Relaxed surfaces of CsRbWMo2Tc3Sb3Se3 (P21/m)

Miller indices refer to the conventional cell with roughly a = 9.6 Å, b = 4.5 Å, c = 17.0 Å, beta = 89.3°. A slab's termination, or an adsorbate's site, needn't be the most stable one. Unless it was free, the lattice is the bulk crystal's, which may come from another functional.

A (001) slab (2 Cs, 4 Mo, 2 Rb, 6 Sb, 6 Se, 6 Tc and 2 W atoms), relaxed in r2SCAN+rVV10:
28
Lattice="4.4872 0 0 0 9.6406 0 0 0 30.5121" pbc="T T F"
Cs 3.365 2.219 8.319
Sb 3.365 5.972 8.383
Sb 1.122 8.88 8.621
Tc 1.122 6.505 9.863
Tc 3.365 8.058 10.113
Sb 1.122 3.939 10.723
Tc 3.365 5.6 11.106
Mo 1.122 8.619 11.458
Se 3.365 0.461 11.667
W 1.122 6.181 12.462
Mo 3.365 7.704 12.692
Se 3.365 5.256 13.661
Rb 1.122 2.249 13.905
Se 1.122 8.258 14.105
Se 3.365 1.205 16.407
Rb 3.365 7.214 16.607
Se 1.122 4.207 16.851
Mo 1.122 1.759 17.82
W 3.365 3.282 18.051
Se 1.122 9.002 18.845
Mo 3.365 0.844 19.054
Tc 1.122 3.864 19.406
Sb 3.365 5.524 19.789
Tc 1.122 1.405 20.399
Tc 3.365 2.958 20.649
Sb 3.365 0.583 21.891
Sb 1.122 3.491 22.129
Cs 1.122 7.244 22.193

A (10-1) slab (4 Cs, 8 Mo, 4 Rb, 12 Sb, 12 Se, 12 Tc and 4 W atoms), relaxed in r2SCAN+rVV10:
56
Lattice="4.4872 0 0 0 19.601 0 0 0 30.5611" pbc="T T F"
Sb 3.365 1.523 8.233
Se 3.365 10.844 8.325
Cs 3.365 17.176 8.309
Sb 1.122 14.042 8.541
Rb 3.365 7.37 8.712
Se 1.122 4.674 8.867
W 1.122 11.455 9.682
Tc 1.122 2.266 9.752
Tc 3.365 12.929 9.829
Mo 3.365 3.709 10.012
Sb 1.122 19.296 10.622
Se 1.122 9.011 10.72
Tc 3.365 1.245 10.939
Mo 3.365 10.526 10.915
Tc 1.122 13.568 11.228
Mo 1.122 4.268 11.44
Sb 3.365 15.136 11.438
Se 3.365 5.753 11.749
Mo 1.122 11.154 12.311
Tc 1.122 1.801 12.366
Tc 3.365 12.62 12.466
W 3.365 3.258 12.61
Se 3.365 10.268 13.511
Sb 3.365 0.612 13.581
Cs 1.122 17.236 13.828
Rb 1.122 7.405 13.901
Sb 1.122 13.464 13.927
Se 1.122 3.787 14.021
Se 3.365 6.156 16.54
Sb 3.365 16.08 16.634
Rb 3.365 2.539 16.661
Cs 3.365 12.309 16.733
Sb 1.122 9.331 16.98
Se 1.122 19.276 17.05
W 1.122 6.685 17.951
Tc 1.122 16.924 18.095
Tc 3.365 8.142 18.195
Mo 3.365 18.39 18.251
Se 1.122 4.19 18.812
Mo 3.365 5.676 19.121
Sb 1.122 14.408 19.123
Tc 3.365 15.977 19.333
Tc 1.122 8.699 19.622
Mo 1.122 19.018 19.646
Se 3.365 0.932 19.841
Sb 3.365 10.249 19.94
Mo 1.122 6.234 20.549
Tc 1.122 16.616 20.732
Tc 3.365 7.677 20.809
W 3.365 18.089 20.879
Se 3.365 5.269 21.694
Rb 1.122 2.573 21.849
Sb 3.365 15.503 22.02
Se 1.122 18.7 22.236
Sb 1.122 8.42 22.328
Cs 1.122 12.368 22.252

A (101) slab (4 Cs, 8 Mo, 4 Rb, 12 Sb, 12 Se, 12 Tc and 4 W atoms), relaxed in r2SCAN+rVV10:
56
Lattice="4.4872 0 0 0 19.4256 0 0 0 30.7473" pbc="T T F"
Se 1.122 4.061 8.245
Sb 1.122 13.317 8.212
Cs 1.122 0.054 8.306
Se 3.365 7.081 8.744
Rb 1.122 9.753 8.681
Sb 3.365 16.274 8.785
Mo 3.365 4.558 9.619
Mo 1.122 6.07 9.881
Tc 3.365 13.771 9.865
Tc 1.122 15.308 10.035
Sb 3.365 1.924 10.647
Tc 1.122 3.614 10.76
Se 3.365 11.385 10.863
W 1.122 12.896 11.039
W 3.365 6.572 11.336
Tc 3.365 15.87 11.488
Sb 1.122 17.559 11.519
Se 1.122 8.054 11.625
Tc 3.365 4.111 12.229
Tc 1.122 5.627 12.479
Mo 3.365 13.451 12.48
Mo 1.122 14.973 12.661
Sb 1.122 3.071 13.428
Se 1.122 12.49 13.659
Cs 3.365 19.372 13.932
Se 3.365 15.534 14.041
Sb 3.365 6.07 14.117
Rb 3.365 9.749 14.051
Sb 1.122 18.052 16.63
Se 1.122 8.588 16.706
Rb 1.122 14.373 16.696
Cs 1.122 4.75 16.815
Se 3.365 11.632 17.089
Sb 3.365 1.625 17.32
Mo 3.365 9.149 18.087
Mo 1.122 10.671 18.267
Tc 3.365 18.495 18.268
Tc 1.122 0.585 18.518
Se 3.365 16.068 19.122
Sb 3.365 6.563 19.228
Tc 1.122 8.252 19.26
W 1.122 17.55 19.412
W 3.365 11.226 19.708
Se 1.122 12.737 19.885
Tc 3.365 1.082 19.988
Sb 1.122 2.772 20.101
Tc 3.365 8.814 20.712
Tc 1.122 10.351 20.882
Mo 3.365 18.052 20.866
Mo 1.122 0.138 21.128
Sb 1.122 7.848 21.962
Se 1.122 17.041 22.003
Rb 3.365 14.369 22.066
Cs 3.365 4.643 22.441
Se 3.365 0.636 22.502
Sb 3.365 10.805 22.536

A (212) slab (8 Cs, 16 Mo, 8 Rb, 24 Sb, 24 Se, 24 Tc and 8 W atoms), relaxed in r2SCAN+rVV10:
112
Lattice="13.1712 0 0 6.2448 18.1488 0 0 0 30.8163" pbc="T T F"
Se 14.083 13.67 8.295
Sb 4.459 5.125 8.399
Mo 13.754 16.108 9.045
Cs 3.772 1.411 9.227
Tc 4.148 7.605 9.325
Sb 7.352 0.642 9.545
Sb 14.567 7.041 9.528
Rb 13.671 10.57 9.539
Se 11.134 15.738 9.482
Se 3.907 10.045 9.938
W 15.413 14.696 10.213
Tc 5.82 6.16 10.448
Mo 12.892 14.204 10.636
Tc 3.305 5.633 10.808
Tc 15.177 17.045 10.819
Mo 5.586 8.507 11.102
Tc 12.607 16.784 11.277
Sb 1.334 3.809 11.392
Se 10.982 12.433 11.353
W 3.014 8.197 11.569
Cs 8.801 3.397 11.754
Sb 5.013 3.948 12.008
Se 14.672 12.781 11.971
Mo 10.661 15.017 11.984
Sb 17.174 15.715 12.037
Tc 14.211 6.407 12.203
Se 7.38 7.076 12.219
Rb 5.283 12.381 12.154
Cs 0.459 0.116 12.392
Sb 11.502 5.829 12.47
Se 8.066 14.622 12.52
Tc 14.439 15.268 12.574
Rb 10.269 9.244 12.725
Sb 10.393 17.752 12.716
Mo 4.834 6.655 12.796
Se 13.933 8.879 12.885
W 12.456 13.551 13.249
Sb 14.086 17.892 13.259
Tc 2.827 4.87 13.443
Se 4.501 9.179 13.508
Mo 9.847 13.115 13.676
Tc 13.376 4.425 13.83
Tc 12.155 16.079 13.919
Mo 2.561 7.392 14.131
Se 7.914 11.317 14.327
Tc 9.546 15.623 14.347
Sb 11.424 2.577 14.48
W 13.101 6.938 14.54
Sb 1.92 2.698 14.976
Se 11.618 11.641 14.963
Mo 7.597 13.88 15.054
Cs 5.591 2.192 15.243
Tc 11.138 5.191 15.213
Rb 15.295 11.253 15.161
Se 4.309 5.837 15.303
Sb 14.046 14.716 15.323
Sb 8.427 4.599 15.493
Se 4.993 13.479 15.514
Tc 11.335 14.125 15.603
Cs 16.882 17.124 15.574
Rb 7.178 8.063 15.655
Mo 14.876 5.436 15.763
Sb 7.383 16.617 15.841
Se 10.856 7.675 15.853
W 9.372 12.378 16.277
Sb 11.049 16.739 16.336
Tc 12.928 3.693 16.469
Se 14.56 7.999 16.489
Mo 6.741 11.924 16.685
Tc 10.318 3.237 16.897
Tc 9.097 14.89 16.986
Mo 12.627 6.201 17.141
Se 4.801 10.136 17.309
Tc 6.475 14.446 17.373
Sb 8.388 1.424 17.557
W 10.018 5.765 17.568
Se 8.541 10.437 17.931
Mo 4.468 12.661 18.02
Sb 12.081 1.564 18.101
Rb 12.204 10.072 18.091
Tc 8.035 4.048 18.243
Se 14.408 4.694 18.297
Sb 10.971 13.487 18.347
Cs 2.598 1.05 18.424
Se 15.094 12.239 18.597
Tc 8.263 12.909 18.614
Rb 4.02 6.935 18.663
Sb 5.3 3.6 18.779
Mo 11.812 4.298 18.832
Se 7.801 6.534 18.846
Sb 17.46 15.368 18.808
Cs 13.673 15.919 19.063
W 6.288 11.118 19.247
Sb 7.968 15.506 19.425
Tc 9.866 2.532 19.539
Se 11.492 6.882 19.463
Mo 16.887 10.809 19.715
Tc 7.296 2.27 19.997
Tc 5.997 13.683 20.008
Mo 9.582 5.112 20.181
Tc 16.653 13.156 20.369
W 7.061 4.62 20.603
Se 5.395 9.271 20.878
Sb 8.876 0.525 21.271
Se 11.339 3.578 21.334
Rb 8.803 8.746 21.278
Sb 7.906 12.275 21.288
Tc 5.154 11.71 21.492
Cs 18.701 17.905 21.589
Mo 8.719 3.208 21.771
Sb 18.015 14.191 22.417
Se 8.39 5.645 22.521

A (21-2) slab (8 Cs, 16 Mo, 8 Rb, 24 Sb, 24 Se, 24 Tc and 8 W atoms), relaxed in r2SCAN+rVV10:
112
Lattice="13.1712 0 0 -5.985 18.2362 0 0 0 30.8181" pbc="T T F"
Sb 5.511 4.073 8.155
Se -4.038 12.455 8.457
Cs 2.886 1.472 9.165
W 7.021 6.045 9.239
Tc -2.682 14.425 9.189
Sb -4.921 16.117 9.483
Rb 6.533 10.585 9.611
Sb -1.102 16.509 9.626
Se 4.83 7.554 9.653
Se 8.635 7.935 9.873
Tc 7.161 3.845 10.268
Mo -2.368 12.291 10.35
Tc 5.031 5.226 10.695
Mo 8.59 13.63 10.736
Tc -0.982 14.211 10.988
Mo 8.661 5.63 11.051
Sb 2.317 5.028 11.314
Se 5.984 13.703 11.419
Tc -3.038 15.75 11.404
Mo 6.62 7.241 11.532
Cs 1.655 17.773 11.773
Sb 5.177 2.802 11.926
Sb 8.951 3.117 12.137
W 3.942 7.222 12.133
Se 8.914 11.357 12.069
Tc 7.426 15.733 12.089
Rb -1.926 8.718 12.158
Se -0.591 12.012 12.196
Cs -0.486 2.782 12.494
Sb 5.272 17.444 12.467
Se 1.693 8.636 12.615
Tc 6.826 4.858 12.701
Rb 3.068 11.905 12.709
W -2.756 13.422 12.703
Sb -4.199 17.893 12.672
Se 5.43 9.29 12.863
Tc 4.161 4.884 13.334
Mo 7.74 13.44 13.329
Sb -1.214 15.673 13.397
Se 8.315 6.793 13.467
Mo 5.538 14.931 13.745
Tc 1.983 6.355 13.767
Tc -3.935 15.515 14.031
Mo 5.701 6.918 14.07
Sb -0.757 6.121 14.388
Se 2.908 14.981 14.37
Tc 7.043 16.995 14.449
Mo 3.497 8.388 14.503
Sb 2.235 3.938 15.033
Se 5.805 12.601 15.013
Cs 4.49 0.793 15.105
Tc 4.363 16.964 15.102
W 0.816 8.367 15.152
Rb 8.118 9.97 15.181
Sb 5.931 4.384 15.329
Se -3.63 13.258 15.251
Sb 8.182 0.436 15.489
Se -1.413 9.798 15.567
Rb 0.01 13.085 15.637
Cs 9.623 4.027 15.713
Tc 3.764 6.091 15.716
W 7.312 14.688 15.667
Sb 11.878 0.881 15.785
Se 2.323 10.454 15.805
Mo 4.631 14.668 16.315
Tc 1.085 6.061 16.369
Se 5.22 8.075 16.448
Sb -4.286 16.934 16.43
Mo 2.426 16.137 16.748
Tc -1.109 7.54 16.787
Mo 2.589 8.125 17.073
Tc 6.145 16.701 17.051
Sb 9.342 7.382 17.421
Se -0.187 16.262 17.351
Mo 0.388 9.615 17.489
Tc 3.967 18.172 17.485
Se 2.698 13.766 17.955
Sb -0.844 5.162 18.146
W -2.288 9.634 18.115
Rb 5.06 11.15 18.109
Tc 1.302 18.197 18.117
Se 6.434 14.419 18.203
Cs 1.428 2.037 18.324
Sb 2.856 5.611 18.351
Se 8.719 11.044 18.623
Sb 5.162 1.703 18.681
Tc 0.701 7.323 18.729
Se -0.786 11.698 18.75
Rb -3.117 14.337 18.66
W 4.185 15.833 18.685
Sb 8.936 2.017 18.892
Cs 6.472 5.283 19.046
Mo 1.508 15.815 19.286
Tc -2.006 7.305 19.415
Se 2.144 9.353 19.4
Sb 5.81 18.028 19.504
Tc 9.109 8.844 19.83
Mo -0.533 17.425 19.767
Mo -0.462 9.425 20.082
Tc 3.096 17.829 20.123
Mo -2.676 10.764 20.468
Tc 6.951 0.974 20.551
Se -0.507 15.121 20.945
Sb 9.23 6.547 21.192
Rb 1.595 12.471 21.207
Se 3.298 15.502 21.166
Sb -0.123 6.939 21.335
Tc -2.362 8.631 21.629
W 1.106 17.011 21.579
Cs 11.227 3.348 21.653
Se -1.005 10.6 22.361
Sb 8.602 0.746 22.663
